Relaxed surfaces of AuCs2 (I4/mmm)

Miller indices refer to the conventional cell with roughly a = 4.3 Å, c = 17.3 Å. A slab's termination, or an adsorbate's site, needn't be the most stable one. Unless it was free, the lattice is the bulk crystal's, which may come from another functional.

A (001) slab (2 Au and 4 Cs atoms), relaxed in r2SCAN+rVV10:
6
Lattice="4.3598 0 0 0 4.3598 0 0 0 29.281" pbc="T T F"
Cs 0 0 8.189
Au 2.18 2.18 10.134
Cs 0 0 12.204
Cs 2.18 2.18 17.077
Au 0 0 19.147
Cs 2.18 2.18 21.092

A (107) slab (7 Au and 14 Cs atoms), relaxed in r2SCAN+rVV10:
21
Lattice="4.3598 0 0 -2.1799 17.6576 0 0 0 30.8194" pbc="T T F"
Cs 0 3.713 8.053
Cs 0 8.494 9.46
Au 2.18 5.636 9.855
Cs 2.18 17.429 10.084
Au 2.18 2.882 10.804
Cs 2.18 13.379 12.445
Cs 0 5.39 12.525
Au 0 16.291 12.883
Cs 0 1.511 13.502
Cs 2.18 9.838 14.982
Au 0 12.709 15.41
Cs 2.18 15.58 15.837
Cs 2.18 6.25 17.318
Au 0 9.128 17.937
Cs 2.18 2.371 18.295
Cs 2.18 12.04 18.374
Au 0 4.879 20.016
Cs 2.18 7.99 20.735
Au 0 2.125 20.964
Cs 0 16.925 21.36
Cs 2.18 4.048 22.766

A (105) slab (6 Au and 12 Cs atoms), relaxed in r2SCAN+rVV10:
18
Lattice="4.3598 0 0 -2.1799 14.0621 0 0 0 30.5116" pbc="T T F"
Cs 0 4.415 8.012
Cs 0 9.421 8.501
Au 2.18 6.679 9.388
Cs 0 0.933 10.768
Au 2.18 4.154 10.859
Cs 0 6.904 12.058
Cs 2.18 11.626 13.696
Au 2.18 0.448 13.793
Cs 0 3.327 13.807
Cs 2.18 8.446 16.705
Au 0 11.325 16.718
Cs 0 0.147 16.816
Cs 2.18 4.869 18.454
Au 0 7.619 19.653
Cs 2.18 10.84 19.744
Au 0 5.094 21.124
Cs 2.18 2.352 22.011
Cs 2.18 7.358 22.499
